Relaxed structures: Pnnm CuSe2(010) on P63/mmc Nb2GaC(0001)

7 cells of CuSe2(010) on 16 of Nb2GaC(0001), with [10-1] along [11-20]; the film is strained by +3.3% and +0.1% in the plane and −1.9% along its normal. The learned potential PET-MAD placed the film on the substrate, for up to three pairs of terminations. DFT then relaxed up to 6 Å on each side of the interface, with the rest of the substrate held and the rest of the film rigid, and the same atoms of each slab alone.

The interface (32 C, 28 Cu, 32 Ga, 64 Nb and 56 Se atoms), relaxed in r2SCAN+rVV10:
212
Lattice="-6.2523 0 0 -3.1261 -21.6586 0 0 0 38.4" pbc="T T F"
Ga -6.249 -19.858 7.021
Ga -3.123 -19.858 7.021
Ga -7.812 -17.15 7.021
Ga -4.686 -17.15 7.021
Ga -6.249 -14.443 7.021
Ga -3.123 -14.443 7.021
Ga -7.812 -11.736 7.021
Ga -4.686 -11.736 7.021
Ga -6.249 -9.028 7.021
Ga -3.123 -9.028 7.021
Ga -4.686 -6.321 7.021
Ga -1.56 -6.321 7.021
Ga -6.249 -3.614 7.021
Ga -3.123 -3.614 7.021
Ga -4.686 -0.906 7.021
Ga -1.56 -0.906 7.021
Nb -7.817 -20.756 9.123
Nb -4.691 -20.756 9.123
Nb -6.254 -18.049 9.123
Nb -3.128 -18.049 9.123
Nb -7.817 -15.342 9.123
Nb -4.691 -15.342 9.123
Nb -6.254 -12.634 9.123
Nb -3.128 -12.634 9.123
Nb -4.691 -9.927 9.123
Nb -1.565 -9.927 9.123
Nb -6.254 -7.22 9.123
Nb -3.128 -7.22 9.123
Nb -4.691 -4.513 9.123
Nb -1.565 -4.513 9.123
Nb -6.254 -1.805 9.123
Nb -3.128 -1.805 9.123
C -7.819 -18.952 10.347
C -4.692 -18.952 10.347
C -6.256 -16.244 10.347
C -3.129 -16.244 10.347
C -7.819 -13.537 10.347
C -4.692 -13.537 10.347
C -6.256 -10.83 10.347
C -3.129 -10.83 10.347
C -4.693 -8.122 10.347
C -1.566 -8.122 10.347
C -6.256 -5.415 10.347
C -3.129 -5.415 10.347
C -4.692 -2.708 10.347
C -1.566 -2.708 10.347
C -3.129 0 10.347
C -0.003 0 10.347
Nb -6.255 -19.854 11.573
Nb -3.129 -19.854 11.573
Nb -7.818 -17.146 11.573
Nb -4.692 -17.146 11.573
Nb -6.255 -14.439 11.573
Nb -3.129 -14.439 11.573
Nb -7.818 -11.732 11.573
Nb -4.692 -11.732 11.573
Nb -6.255 -9.024 11.573
Nb -3.129 -9.024 11.573
Nb -4.692 -6.317 11.573
Nb -1.566 -6.317 11.573
Nb -6.255 -3.61 11.573
Nb -3.129 -3.61 11.573
Nb -4.692 -0.902 11.573
Nb -1.566 -0.902 11.573
Ga -7.815 -20.756 13.735
Ga -4.689 -20.756 13.735
Ga -6.252 -18.049 13.735
Ga -3.126 -18.049 13.735
Ga -7.815 -15.341 13.735
Ga -4.689 -15.341 13.735
Ga -6.252 -12.634 13.735
Ga -3.126 -12.634 13.735
Ga -4.689 -9.927 13.735
Ga -1.563 -9.927 13.735
Ga -6.252 -7.22 13.735
Ga -3.126 -7.22 13.735
Ga -4.689 -4.512 13.735
Ga -1.563 -4.512 13.735
Ga -6.252 -1.805 13.735
Ga -3.126 -1.805 13.735
Nb -6.26 -19.864 15.941
Nb -3.116 -19.865 15.931
Nb -7.817 -17.163 15.944
Nb -4.691 -17.169 15.931
Nb -6.259 -14.43 15.88
Nb -3.141 -14.435 15.863
Nb -7.81 -11.692 15.891
Nb -4.7 -11.687 15.894
Nb -6.237 -8.999 15.946
Nb -3.115 -8.997 15.948
Nb -4.683 -6.337 15.903
Nb -1.552 -6.339 15.913
Nb -6.246 -3.607 15.867
Nb -3.123 -3.605 15.867
Nb -4.685 -0.906 15.899
Nb -1.563 -0.901 15.887
C -4.686 -18.958 17.142
C -6.24 -16.218 17.135
C -3.138 -16.22 17.136
C -7.839 -13.485 17.054
C -4.713 -13.489 17.069
C -3.115 -10.796 17.121
C -6.246 -5.448 17.086
C -3.114 -5.437 17.081
C -4.684 -2.736 17.109
C -1.564 -2.745 17.071
C -6.251 -0.043 17.116
C -3.128 -0.045 17.124
C -7.815 -18.971 17.16
C -6.248 -10.805 17.154
C -4.686 -8.115 17.193
C -1.54 -8.112 17.193
Nb -3.149 -12.626 18.248
Nb -4.689 -20.747 18.321
Nb -7.824 -15.298 18.303
Nb -4.699 -15.298 18.263
Nb -4.677 -4.555 18.27
Nb -1.549 -4.535 18.31
Nb -6.271 -1.833 18.271
Nb -3.108 -1.834 18.284
Nb -7.818 -20.784 18.394
Nb -6.25 -18.026 18.412
Nb -3.13 -18.042 18.398
Nb -6.285 -12.643 18.361
Nb -4.657 -9.925 18.423
Nb -1.555 -9.923 18.396
Nb -6.235 -7.182 18.504
Nb -3.114 -7.176 18.491
Se -6.233 -19.962 20.239
Se -3.147 -19.959 20.24
Se -7.81 -17.036 20.247
Se -4.676 -16.921 20.189
Se -4.7 -1.236 20.238
Se -8.128 -13.558 20.257
Se -6.099 -11.025 20.323
Se -6.23 -4.984 20.313
Se -3.122 -5.022 20.253
Cu -1.513 -0.917 20.276
Cu -3.008 -10.993 20.38
Se -1.555 -8.171 20.357
Se -4.65 -8.108 20.363
Cu -6.35 -2.729 21.262
Cu -7.413 -15.233 21.858
Cu -5.173 -12.571 21.997
Se -2.146 -1.9 22.244
Cu -2.964 -7.476 22.286
Cu -5.127 -21.126 22.376
Se -5.16 -14.867 22.356
Se -3.159 -11.422 22.639
Se -4.722 -18.829 23.243
Se -3.898 -9.259 23.63
Se -1.841 -5.859 23.56
Se -5.893 -2.558 23.742
Se -2.388 -15.246 23.854
Se -6.926 -21.105 24.011
Se -6.43 -11.863 23.954
Cu -6.842 -18.729 24.644
Cu -2.373 -12.821 24.583
Cu -6.274 -9.467 24.637
Cu -4.03 -6.129 24.647
Cu -4.774 -15.348 24.719
Cu -1.918 -2.961 24.68
Cu -6.041 -0.2 24.688
Se -3.081 -19.361 24.848
Se -6.301 -7.01 24.751
Se -4.213 -3.714 25.072
Se -6.954 -16.335 25.208
Se -4.788 -12.913 25.369
Se -2.376 -9.525 25.391
Se -2.161 -0.549 25.352
Se -6.132 -19.26 26.942
Se -3.899 -16.166 26.942
Se -7.918 -13.072 26.942
Se -5.685 -9.978 26.942
Se -3.452 -6.883 26.942
Se -1.219 -3.789 26.942
Se -5.239 -0.695 26.942
Cu -3.774 -18.679 27.676
Cu -7.793 -15.585 27.676
Cu -5.56 -12.491 27.676
Cu -3.327 -9.397 27.676
Cu -1.094 -6.303 27.676
Cu -5.113 -3.209 27.676
Cu -2.88 -0.115 27.676
Se -3.636 -21.178 28.279
Se -7.656 -18.084 28.279
Se -5.423 -14.99 28.279
Se -3.19 -11.896 28.279
Se -7.209 -8.802 28.279
Se -4.976 -5.707 28.279
Se -2.743 -2.613 28.279
Se -6.685 -21.262 30.177
Se -4.452 -18.168 30.177
Se -2.219 -15.074 30.177
Se -6.238 -11.98 30.177
Se -4.005 -8.886 30.177
Se -1.772 -5.792 30.177
Se -5.791 -2.698 30.177
Cu -6.917 -18.673 30.518
Cu -4.684 -15.579 30.518
Cu -2.451 -12.484 30.518
Cu -6.47 -9.39 30.518
Cu -4.237 -6.296 30.518
Cu -2.004 -3.202 30.518
Cu -6.023 -0.108 30.518
Se -2.854 -19.397 31.416
Se -6.873 -16.303 31.416
Se -4.64 -13.209 31.416
Se -2.407 -10.115 31.416
Se -6.426 -7.021 31.416
Se -4.193 -3.927 31.416
Se -1.96 -0.833 31.416

The strained slab of Pnnm CuSe2(010) alone (28 Cu and 56 Se atoms), relaxed in r2SCAN+rVV10:
84
Lattice="-6.2523 0 0 -3.1261 -21.6586 0 0 0 24" pbc="T T F"
Se -5.942 -19.429 6.71
Se -3.709 -16.335 6.71
Se -7.729 -13.24 6.71
Se -5.496 -10.146 6.709
Se -3.263 -7.052 6.709
Se -1.03 -3.958 6.71
Se -5.049 -0.864 6.711
Cu -3.746 -18.703 7.582
Cu -7.765 -15.609 7.581
Cu -5.532 -12.514 7.581
Cu -3.3 -9.42 7.58
Cu -1.067 -6.327 7.581
Cu -5.086 -3.232 7.581
Cu -2.853 -0.138 7.582
Se -3.532 -21.266 7.924
Se -7.551 -18.172 7.922
Se -5.319 -15.077 7.92
Se -3.086 -11.983 7.92
Se -7.105 -8.889 7.92
Se -4.872 -5.795 7.92
Se -2.639 -2.701 7.921
Se -6.736 -21.193 9.834
Se -4.503 -18.098 9.834
Se -2.27 -15.004 9.833
Se -6.289 -11.91 9.833
Se -4.056 -8.816 9.833
Se -1.823 -5.722 9.833
Se -5.842 -2.628 9.834
Cu -6.873 -18.684 10.458
Cu -4.64 -15.59 10.458
Cu -2.407 -12.496 10.458
Cu -6.426 -9.402 10.457
Cu -4.193 -6.308 10.458
Cu -1.96 -3.213 10.457
Cu -5.98 -0.119 10.457
Se -2.981 -19.276 11.16
Se -7 -16.182 11.159
Se -4.767 -13.088 11.159
Se -2.534 -9.994 11.159
Se -6.553 -6.9 11.159
Se -4.32 -3.807 11.159
Se -2.087 -0.712 11.16
Se -6.106 -19.282 12.835
Se -3.873 -16.188 12.835
Se -7.892 -13.093 12.835
Se -5.659 -9.999 12.835
Se -3.426 -6.905 12.835
Se -1.194 -3.811 12.835
Se -5.213 -0.717 12.835
Cu -3.748 -18.701 13.569
Cu -7.767 -15.607 13.569
Cu -5.534 -12.513 13.569
Cu -3.301 -9.419 13.569
Cu -1.068 -6.325 13.569
Cu -5.087 -3.231 13.569
Cu -2.854 -0.137 13.569
Se -3.61 -21.2 14.172
Se -7.63 -18.106 14.172
Se -5.397 -15.012 14.172
Se -3.164 -11.918 14.172
Se -7.183 -8.823 14.172
Se -4.95 -5.729 14.172
Se -2.717 -2.635 14.172
Se -6.659 -21.284 16.07
Se -4.426 -18.19 16.07
Se -2.193 -15.096 16.07
Se -6.212 -12.002 16.07
Se -3.979 -8.908 16.07
Se -1.746 -5.814 16.07
Se -5.766 -2.72 16.07
Cu -6.891 -18.694 16.411
Cu -4.658 -15.6 16.411
Cu -2.425 -12.506 16.411
Cu -6.444 -9.412 16.411
Cu -4.211 -6.318 16.411
Cu -1.978 -3.224 16.411
Cu -5.997 -0.13 16.411
Se -2.828 -19.419 17.309
Se -6.847 -16.325 17.309
Se -4.614 -13.231 17.309
Se -2.381 -10.137 17.309
Se -6.401 -7.043 17.309
Se -4.168 -3.949 17.309
Se -1.935 -0.854 17.309
